Relaxed crystal structures

Cu3FeS8 (R-3), relaxed in r2SCAN:
{"group": "R-3", "cell": {"a": 8.006, "c": 9.919}, "sites": [["Cu", "9d", 0.5, 0, 0.5], ["Fe", "3b", 0, 0, 0.5], ["S", "6c", 0, 0, 0.1014], ["S", "18f", 0.0289, 0.2538, 0.3732]]}

Cu3ZnS8 (R-3), relaxed in r2SCAN:
{"group": "R-3", "cell": {"a": 8.242, "c": 10.095}, "sites": [["Cu", "9d", 0.5, 0, 0.5], ["Zn", "3b", 0, 0, 0.5], ["S", "6c", 0, 0, 0.1003], ["S", "18f", 0.0306, 0.2714, 0.3632]]}

Cu3MgS8 (R-3), relaxed in r2SCAN:
{"group": "R-3", "cell": {"a": 8.311, "c": 10.147}, "sites": [["Cu", "9d", 0.5, 0, 0.5], ["Mg", "3b", 0, 0, 0.5], ["S", "6c", 0, 0, 0.0998], ["S", "18f", 0.0302, 0.2758, 0.3606]]}

LiCu3S8 (R-3), relaxed in r2SCAN:
{"group": "R-3", "cell": {"a": 8.274, "c": 9.99}, "sites": [["Cu", "9d", 0.5, 0, 0.5], ["Li", "3b", 0, 0, 0.5], ["S", "6c", 0, 0, 0.101], ["S", "18f", 0.0318, 0.2733, 0.3628]]}

NaCu3S8 (R-3), relaxed in r2SCAN:
{"group": "R-3", "cell": {"a": 8.422, "c": 10.155}, "sites": [["Cu", "9d", 0.5, 0, 0.5], ["Na", "3b", 0, 0, 0.5], ["S", "6c", 0, 0, 0.0999], ["S", "18f", 0.0328, 0.2856, 0.3561]]}

LiCu3S8 (C2/m), relaxed in r2SCAN:
{"group": "C2/m", "cell": {"a": 9.45, "b": 7.144, "c": 5.902, "beta": 89.79}, "sites": [["Li", "2a", 0, 0, 0], ["Cu", "2b", 0, 0.5, 0], ["Cu", "4f", 0.25, 0.25, 0.5], ["S", "4i", 0.0887, 0, 0.4038], ["S", "4i", 0.5848, 0, 0.3953], ["S", "8j", 0.3326, 0.2448, 0.108]]}

Cu3MgS8 (C2/m), relaxed in r2SCAN:
{"group": "C2/m", "cell": {"a": 9.527, "b": 7.301, "c": 5.905, "beta": 89.99}, "sites": [["Mg", "2a", 0, 0, 0], ["Cu", "2b", 0, 0.5, 0], ["Cu", "4f", 0.25, 0.25, 0.5], ["S", "4i", 0.0921, 0, 0.41], ["S", "4i", 0.5839, 0, 0.3942], ["S", "8j", 0.333, 0.2398, 0.1096]]}

Cu3MgS8 (C2/m), relaxed in r2SCAN:
{"group": "C2/m", "cell": {"a": 9.545, "b": 7.302, "c": 7.58, "beta": 129}, "sites": [["Mg", "2a", 0, 0, 0], ["Cu", "2b", 0, 0.5, 0], ["Cu", "4h", 0, 0.2466, 0.5], ["S", "4i", 0.2935, 0, 0.4126], ["S", "4i", 0.7827, 0, 0.3893], ["S", "8j", 0.3878, 0.2416, 0.1103]]}

Cu3MgS8 (C2/m), relaxed in r2SCAN:
{"group": "C2/m", "cell": {"a": 11.724, "b": 7.339, "c": 4.781, "beta": 89.66}, "sites": [["Mg", "2a", 0, 0, 0], ["Cu", "2b", 0, 0.5, 0], ["Cu", "4f", 0.25, 0.25, 0.5], ["S", "4i", 0.2052, 0, 0.1926], ["S", "4i", 0.6949, 0, 0.1584], ["S", "8j", 0.0558, 0.2586, 0.6643]]}

Cu3MgS8 (P21), relaxed in r2SCAN:
{"group": "P2_1", "cell": {"a": 5.924, "b": 11.671, "c": 5.9, "beta": 89.97}, "sites": [["Mg", "2a", 0.1823, 0.124, 0.7529], ["Cu", "2a", 0.6865, 0.1225, 0.2505], ["Cu", "2a", 0.6861, 0.3682, 0.7547], ["Cu", "2a", 0.1864, 0.3688, 0.2574], ["S", "2a", 0.7725, 0.0681, 0.8589], ["S", "2a", 0.2979, 0.0699, 0.1576], ["S", "2a", 0.2855, 0.4199, 0.6431], ["S", "2a", 0.7884, 0.4104, 0.361], ["S", "2a", 0.5933, 0.1731, 0.6475], ["S", "2a", 0.0749, 0.1691, 0.3363], ["S", "2a", 0.0762, 0.334, 0.8591], ["S", "2a", 0.5822, 0.3191, 0.153]]}

Cu3NiS8 (R-3), relaxed in r2SCAN:
{"group": "R-3", "cell": {"a": 8.124, "c": 9.995}, "sites": [["Cu", "9d", 0.5, 0, 0.5], ["Ni", "3b", 0, 0, 0.5], ["S", "6c", 0, 0, 0.1011], ["S", "18f", 0.0308, 0.2623, 0.3691]]}

Cu3MgS8 (P2/m), relaxed in r2SCAN:
{"group": "P2/m", "cell": {"a": 7.583, "b": 3.648, "c": 7.593, "beta": 102.13}, "sites": [["Mg", "1a", 0, 0, 0], ["Cu", "1g", 0.5, 0, 0.5], ["Cu", "1e", 0.5, 0.5, 0], ["Cu", "1f", 0, 0.5, 0.5], ["S", "2m", 0.2954, 0, 0.885], ["S", "2m", 0.7826, 0, 0.389], ["S", "2n", 0.3912, 0.5, 0.2875], ["S", "2n", 0.1149, 0.5, 0.2312]]}

Ta3WS8 (P63/mmc), relaxed in r2SCAN:
{"group": "P6_3/mmc", "cell": {"a": 6.606, "c": 12.714}, "sites": [["W", "2b", 0, 0, 0.25], ["Ta", "6h", 0.5033, 0.0066, 0.25], ["S", "12k", 0.1651, 0.3302, 0.1293], ["S", "4f", "2/3", "1/3", 0.1254]]}

LiCu3S8 (R-3), relaxed in PBEsol:
{"group": "R-3", "cell": {"a": 8.159, "c": 9.853}, "sites": [["Cu", "9d", 0.5, 0, 0.5], ["Li", "3b", 0, 0, 0.5], ["S", "6c", 0, 0, 0.1029], ["S", "18f", 0.0295, 0.2718, 0.3637]]}

LiCu3S8 (C2/m), relaxed in r2SCAN:
{"group": "C2/m", "cell": {"a": 9.471, "b": 7.155, "c": 7.545, "beta": 128.79}, "sites": [["Li", "2a", 0, 0, 0], ["Cu", "2b", 0, 0.5, 0], ["Cu", "4h", 0, 0.2529, 0.5], ["S", "4i", 0.289, 0, 0.4078], ["S", "4i", 0.7814, 0, 0.3891], ["S", "8j", 0.3866, 0.2452, 0.1088]]}

LiCu3S8 (P-4), relaxed in r2SCAN:
{"group": "P-4", "cell": {"a": 7.659, "c": 4.097}, "sites": [["Li", "1a", 0, 0, 0], ["Cu", "1c", 0.5, 0.5, 0], ["Cu", "2g", 0, 0.5, 0.0671], ["S", "4h", 0.1262, 0.2587, 0.2556], ["S", "4h", 0.3844, 0.2453, 0.1457]]}
